Relaxed structures from a DFT study of EtSH adsorbed on amorphous Al2O3 with 7.2 OH per nm²

They can include metastable forms and reference structures, such as a clean host or a free molecule. Learned potentials proposed many of the starting structures, and made any amorphous part.

A slab (Al36C2H20O61S), relaxed in r2SCAN+rVV10 with the first 52 atoms held:
120
Lattice="10.3634 0 0 -0.0736 10.699 0 0 0 33" pbc="T T F"
H 0.559 4.656 5
H 9.607 0.713 5.199
H 5.632 10.403 5.731
O 0.467 5.129 5.829
O 9.748 10.666 5.761
H 9.216 6.821 6.071
O 5.081 10.394 6.52
H 5.85 3.325 6.611
H 1.074 0.032 6.696
O 8.667 6.339 6.703
O 9.895 2.857 6.856
O 7.309 9.059 6.923
O 7.394 1.112 7.008
O 5.21 2.731 7.013
O 2.407 3.369 7.13
Al 9.449 4.684 7.081
Al 1.776 5.05 7.104
O 2.843 6.349 7.106
Al 8.641 10.293 7.097
O 1.708 0.529 7.281
Al 1.059 2.227 7.485
Al 5.694 1.061 7.626
O 7.882 4.029 7.639
O 9.609 8.793 7.656
Al 5.698 9.097 7.78
Al 8.473 2.212 7.85
Al 8.071 7.673 7.858
O 3.776 9.044 8.201
Al 3.864 3.176 8.336
O 0.419 4.942 8.326
O 9.387 0.712 8.424
Al 3.141 7.388 8.432
O 4.031 1.361 8.509
O 6.329 7.542 8.528
Al 2.936 10.63 8.5
O 5.972 10.427 8.972
Al 6.879 4.149 9.114
O 0.801 2.328 9.245
O 5.134 4.168 9.174
Al 10.305 8.272 9.16
O 1.593 7.613 9.329
O 9.011 7.104 9.36
O 7.605 2.534 9.503
O 2.728 4.054 9.619
Al 0.226 0.58 9.739
O 4.096 6.629 9.674
Al 0.954 4.024 9.782
O 1.936 10.629 9.955
O 7.274 5.504 10.122
Al 5.875 6.843 10.183
O 9.971 9.604 10.252
Al 4.009 4.947 10.604
Al 5.895 10.117 10.642
Al 8.887 5.943 10.72
O 10.047 4.547 10.954
Al 8.024 1.818 11.086
Al 1.986 7.263 11.079
O 9.75 1.327 11.209
O 6.377 8.445 11.202
O 4.394 10.528 11.501
O 6.889 0.557 11.582
O 2.479 5.647 11.566
O 5.232 5.976 11.615
O 0.257 7.413 11.646
Al 2.558 10.393 11.685
O 4.522 3.557 11.754
Al 10.101 9.119 11.897
O 2.734 8.529 12.06
O 7.664 3.123 12.189
O 2.316 1.426 12.327
O 8.597 5.931 12.542
O 0.885 10.225 12.53
Al 0.409 1.208 12.704
Al 3.505 2.587 12.829
Al 6.026 3.336 12.762
Al 9.625 4.361 12.813
Al 7.068 8.482 12.885
Al 5.363 0.231 13.037
O 8.816 8.632 12.965
O 0.294 2.916 13.343
Al 2.266 5.346 13.306
Al 5.139 6.139 13.315
Al 9.949 7.017 13.438
O 5.086 1.908 13.493
O 0.548 5.5 13.526
H 1.232 3.256 13.648
O 2.634 3.734 13.801
O 6.63 9.983 13.797
O 9.42 0.916 13.919
O 6.024 4.702 13.89
O 3.492 6.564 13.877
O 6.477 7.149 13.852
Al 2.843 8.331 13.93
O 3.903 9.971 13.908
O 0.973 8.045 14.146
Al 7.613 5.617 14.296
O 8.663 4.126 14.376
Al 8.067 10.647 14.637
Al 9.199 2.503 14.868
O 8.921 6.777 14.95
H 0.721 8.543 14.933
H 3.882 10.096 14.871
O 7.65 1.546 15.379
H 8.663 7.625 15.363
O 3.002 8.616 15.691
O 8.566 9.439 15.79
H 6.976 1.806 16.006
H 6.339 8.125 16.249
O 10.148 2.464 16.303
H 4.728 6.193 16.267
H 2.643 7.958 16.286
H 0.489 3.097 16.429
H 9.016 9.751 16.578
S 6.816 5.186 16.686
C 5.448 6.338 17.077
C 5.883 7.785 17.177
H 7.758 5.772 17.445
H 5.01 8.412 17.365
H 4.987 5.982 17.998
H 6.601 7.923 17.988

A slab (Al36C2H20O61S), relaxed in r2SCAN+rVV10 with the first 52 atoms held:
120
Lattice="10.3634 0 0 -0.0736 10.699 0 0 0 33" pbc="T T F"
H 0.559 4.656 5
H 9.607 0.713 5.199
H 5.632 10.403 5.731
O 0.467 5.129 5.829
O 9.748 10.666 5.761
H 9.216 6.821 6.071
O 5.081 10.394 6.52
H 5.85 3.325 6.611
H 1.074 0.032 6.696
O 8.667 6.339 6.703
O 9.895 2.857 6.856
O 7.309 9.059 6.923
O 7.394 1.112 7.008
O 5.21 2.731 7.013
O 2.407 3.369 7.13
Al 9.449 4.684 7.081
Al 1.776 5.05 7.104
O 2.843 6.349 7.106
Al 8.641 10.293 7.097
O 1.708 0.529 7.281
Al 1.059 2.227 7.485
Al 5.694 1.061 7.626
O 7.882 4.029 7.639
O 9.609 8.793 7.656
Al 5.698 9.097 7.78
Al 8.473 2.212 7.85
Al 8.071 7.673 7.858
O 3.776 9.044 8.201
Al 3.864 3.176 8.336
O 0.419 4.942 8.326
O 9.387 0.712 8.424
Al 3.141 7.388 8.432
O 4.031 1.361 8.509
O 6.329 7.542 8.528
Al 2.936 10.63 8.5
O 5.972 10.427 8.972
Al 6.879 4.149 9.114
O 0.801 2.328 9.245
O 5.134 4.168 9.174
Al 10.305 8.272 9.16
O 1.593 7.613 9.329
O 9.011 7.104 9.36
O 7.605 2.534 9.503
O 2.728 4.054 9.619
Al 0.226 0.58 9.739
O 4.096 6.629 9.674
Al 0.954 4.024 9.782
O 1.936 10.629 9.955
O 7.274 5.504 10.122
Al 5.875 6.843 10.183
O 9.971 9.604 10.252
Al 4.009 4.947 10.604
Al 5.893 10.121 10.645
Al 8.885 5.94 10.72
O 10.046 4.543 10.954
Al 8.027 1.815 11.083
Al 1.991 7.265 11.079
O 9.753 1.328 11.212
O 6.374 8.446 11.201
O 4.394 10.536 11.506
O 6.894 0.559 11.576
O 2.478 5.647 11.567
O 5.234 5.971 11.613
O 0.267 7.421 11.659
Al 2.558 10.394 11.684
O 4.521 3.557 11.753
Al 10.097 9.123 11.898
O 2.743 8.531 12.055
O 7.669 3.123 12.186
O 2.313 1.428 12.328
O 8.6 5.931 12.539
O 0.887 10.222 12.53
Al 0.409 1.202 12.708
Al 3.505 2.588 12.829
Al 6.029 3.336 12.756
Al 9.618 4.354 12.812
Al 7.068 8.484 12.883
Al 5.355 0.23 13.049
O 8.817 8.633 12.966
Al 2.264 5.346 13.306
Al 5.147 6.135 13.313
O 0.289 2.906 13.366
Al 9.961 7.015 13.438
O 5.087 1.913 13.494
O 0.543 5.484 13.526
H 1.227 3.253 13.658
O 2.635 3.734 13.805
O 6.484 7.146 13.844
O 6.63 9.984 13.789
O 9.413 0.908 13.924
O 6.031 4.698 13.888
O 3.503 6.554 13.873
Al 2.859 8.321 13.921
O 3.899 9.974 13.913
O 1.006 8.023 14.152
Al 7.613 5.624 14.29
O 8.649 4.118 14.368
Al 8.069 10.621 14.645
Al 9.181 2.494 14.863
O 8.931 6.779 14.949
H 3.917 10.019 14.886
H 0.882 8.254 15.081
O 7.638 1.521 15.399
H 8.656 7.63 15.351
O 3.008 8.58 15.694
O 8.502 9.407 15.811
H 5.854 3.482 16.034
H 4.176 5.335 16.079
H 7.156 1.652 16.215
H 3.158 7.823 16.259
O 10.043 2.523 16.357
H 0.415 3.126 16.467
H 9.056 9.664 16.55
S 7.01 5.444 16.786
C 5.757 4.116 16.915
H 8.111 4.685 16.949
H 3.621 3.947 17
C 4.373 4.736 16.97
H 5.974 3.552 17.822
H 4.255 5.367 17.852

A slab (Al36C2H20O61S), relaxed in r2SCAN+rVV10 with the first 52 atoms held:
120
Lattice="10.3634 0 0 -0.0736 10.699 0 0 0 33" pbc="T T F"
H 0.559 4.656 5
H 9.607 0.713 5.199
H 5.632 10.403 5.731
O 0.467 5.129 5.829
O 9.748 10.666 5.761
H 9.216 6.821 6.071
O 5.081 10.394 6.52
H 5.85 3.325 6.611
H 1.074 0.032 6.696
O 8.667 6.339 6.703
O 9.895 2.857 6.856
O 7.309 9.059 6.923
O 7.394 1.112 7.008
O 5.21 2.731 7.013
O 2.407 3.369 7.13
Al 9.449 4.684 7.081
Al 1.776 5.05 7.104
O 2.843 6.349 7.106
Al 8.641 10.293 7.097
O 1.708 0.529 7.281
Al 1.059 2.227 7.485
Al 5.694 1.061 7.626
O 7.882 4.029 7.639
O 9.609 8.793 7.656
Al 5.698 9.097 7.78
Al 8.473 2.212 7.85
Al 8.071 7.673 7.858
O 3.776 9.044 8.201
Al 3.864 3.176 8.336
O 0.419 4.942 8.326
O 9.387 0.712 8.424
Al 3.141 7.388 8.432
O 4.031 1.361 8.509
O 6.329 7.542 8.528
Al 2.936 10.63 8.5
O 5.972 10.427 8.972
Al 6.879 4.149 9.114
O 0.801 2.328 9.245
O 5.134 4.168 9.174
Al 10.305 8.272 9.16
O 1.593 7.613 9.329
O 9.011 7.104 9.36
O 7.605 2.534 9.503
O 2.728 4.054 9.619
Al 0.226 0.58 9.739
O 4.096 6.629 9.674
Al 0.954 4.024 9.782
O 1.936 10.629 9.955
O 7.274 5.504 10.122
Al 5.875 6.843 10.183
O 9.971 9.604 10.252
Al 4.009 4.947 10.604
Al 5.889 10.12 10.64
Al 8.893 5.934 10.701
O 10.053 4.548 10.951
Al 8.016 1.818 11.087
Al 1.986 7.269 11.085
O 9.741 1.323 11.213
O 6.377 8.446 11.188
O 4.389 10.529 11.494
O 6.886 0.557 11.574
O 2.476 5.651 11.567
O 5.232 5.973 11.624
O 0.261 7.417 11.662
Al 2.553 10.392 11.689
O 4.52 3.565 11.756
Al 10.094 9.12 11.898
O 2.728 8.533 12.072
O 7.638 3.126 12.18
O 2.313 1.419 12.329
O 8.609 5.922 12.514
O 0.874 10.224 12.536
Al 0.397 1.205 12.714
Al 3.497 2.588 12.817
Al 6.013 3.334 12.774
Al 9.668 4.355 12.81
Al 7.061 8.495 12.869
Al 5.351 0.232 13.036
O 8.814 8.619 12.969
O 0.308 2.919 13.307
Al 2.265 5.354 13.309
Al 5.12 6.14 13.329
O 5.073 1.911 13.486
O 0.546 5.512 13.538
Al 9.955 7.034 13.465
H 1.235 3.248 13.642
O 2.639 3.742 13.785
O 6.486 7.138 13.807
O 6.621 9.981 13.77
O 9.413 0.923 13.945
O 6.038 4.71 13.918
O 3.483 6.573 13.883
O 3.89 9.973 13.902
Al 2.845 8.344 13.952
Al 7.635 5.622 14.095
O 0.97 8.052 14.184
O 8.647 4.126 14.35
Al 8.048 10.631 14.643
Al 9.128 2.497 14.885
O 8.849 6.728 14.944
H 3.962 10.15 14.857
H 0.74 8.5 15.008
O 7.592 1.517 15.365
H 8.573 7.576 15.351
H 2.886 1.431 15.534
O 3.014 8.592 15.721
O 8.542 9.385 15.755
H 6.814 1.664 15.912
H 4.338 3.373 16.177
O 10.174 2.491 16.251
H 2.83 7.842 16.288
C 3.166 1.596 16.577
H 2.649 3.673 16.559
H 0.049 3.325 16.653
H 8.767 9.632 16.652
C 3.509 3.054 16.814
H 3.991 10.051 16.779
S 4.629 0.571 16.984
H 2.332 1.279 17.201
H 3.779 3.228 17.857

A slab (Al36C2H20O61S), relaxed in r2SCAN+rVV10 with the first 52 atoms held:
120
Lattice="10.3634 0 0 -0.0736 10.699 0 0 0 33" pbc="T T F"
H 0.559 4.656 5
H 9.607 0.713 5.199
H 5.632 10.403 5.731
O 0.467 5.129 5.829
O 9.748 10.666 5.761
H 9.216 6.821 6.071
O 5.081 10.394 6.52
H 5.85 3.325 6.611
H 1.074 0.032 6.696
O 8.667 6.339 6.703
O 9.895 2.857 6.856
O 7.309 9.059 6.923
O 7.394 1.112 7.008
O 5.21 2.731 7.013
O 2.407 3.369 7.13
Al 9.449 4.684 7.081
Al 1.776 5.05 7.104
O 2.843 6.349 7.106
Al 8.641 10.293 7.097
O 1.708 0.529 7.281
Al 1.059 2.227 7.485
Al 5.694 1.061 7.626
O 7.882 4.029 7.639
O 9.609 8.793 7.656
Al 5.698 9.097 7.78
Al 8.473 2.212 7.85
Al 8.071 7.673 7.858
O 3.776 9.044 8.201
Al 3.864 3.176 8.336
O 0.419 4.942 8.326
O 9.387 0.712 8.424
Al 3.141 7.388 8.432
O 4.031 1.361 8.509
O 6.329 7.542 8.528
Al 2.936 10.63 8.5
O 5.972 10.427 8.972
Al 6.879 4.149 9.114
O 0.801 2.328 9.245
O 5.134 4.168 9.174
Al 10.305 8.272 9.16
O 1.593 7.613 9.329
O 9.011 7.104 9.36
O 7.605 2.534 9.503
O 2.728 4.054 9.619
Al 0.226 0.58 9.739
O 4.096 6.629 9.674
Al 0.954 4.024 9.782
O 1.936 10.629 9.955
O 7.274 5.504 10.122
Al 5.875 6.843 10.183
O 9.971 9.604 10.252
Al 4.009 4.947 10.604
Al 5.896 10.119 10.643
Al 8.885 5.94 10.718
O 10.045 4.544 10.951
Al 8.028 1.816 11.084
Al 1.993 7.264 11.077
O 9.753 1.324 11.216
O 6.375 8.446 11.201
O 4.394 10.534 11.499
O 6.893 0.558 11.579
O 2.478 5.647 11.566
O 5.233 5.977 11.617
O 0.268 7.421 11.653
Al 2.558 10.394 11.683
O 4.525 3.559 11.755
Al 10.097 9.124 11.897
O 2.745 8.53 12.051
O 7.675 3.122 12.19
O 2.315 1.426 12.328
O 8.599 5.933 12.536
O 0.889 10.22 12.529
Al 0.41 1.199 12.713
Al 3.506 2.588 12.828
Al 6.034 3.335 12.761
Al 9.618 4.355 12.808
Al 7.067 8.482 12.884
Al 5.354 0.231 13.038
O 8.814 8.632 12.958
Al 2.265 5.348 13.307
Al 5.147 6.128 13.322
O 0.285 2.906 13.362
Al 9.962 7.015 13.426
O 5.087 1.91 13.492
O 0.543 5.486 13.52
H 1.232 3.255 13.65
O 2.622 3.729 13.795
O 6.62 9.981 13.792
O 9.428 0.898 13.943
O 6.042 4.698 13.885
O 3.503 6.556 13.876
O 6.482 7.149 13.858
Al 2.858 8.323 13.915
O 3.894 9.978 13.905
O 1.004 8.023 14.143
Al 7.62 5.625 14.294
O 8.661 4.131 14.373
Al 8.046 10.649 14.643
Al 9.195 2.505 14.858
O 8.933 6.799 14.94
H 3.898 10.049 14.875
H 0.877 8.265 15.068
O 7.625 1.565 15.347
H 8.657 7.662 15.311
O 2.998 8.593 15.687
O 8.472 9.444 15.829
H 6.92 1.827 15.938
H 3.076 7.824 16.25
O 10.068 2.514 16.344
H 5.776 7.846 16.278
H 0.507 3.029 16.428
H 9.097 9.725 16.501
S 7.004 5.218 16.767
H 8.256 4.789 17.02
C 5.832 7.614 17.342
H 7.976 7.335 17.355
H 4.928 7.073 17.631
C 7.075 6.809 17.667
H 5.85 8.557 17.889
H 7.142 6.578 18.73
